Relaxed crystal structures

La3SnN2 (Pmmn), relaxed in r2SCAN:
{"group": "Pmmn", "origin": 2, "cell": {"a": 4.138, "b": 12.796, "c": 5.763}, "sites": [["La", "2a", 0.25, 0.25, 0.2061], ["La", "4e", 0.25, 0.0239, 0.7576], ["Sn", "2b", 0.25, 0.75, 0.3323], ["N", "4e", 0.25, 0.0633, 0.1547]]}

La3SnN2 (P63/mmc), relaxed in r2SCAN:
{"group": "P6_3/mmc", "cell": {"a": 3.757, "c": 22.692}, "sites": [["La", "2a", 0, 0, 0], ["La", "4f", "1/3", "2/3", 0.1294], ["Sn", "2b", 0, 0, 0.25], ["N", "4f", "1/3", "2/3", 0.5716]]}
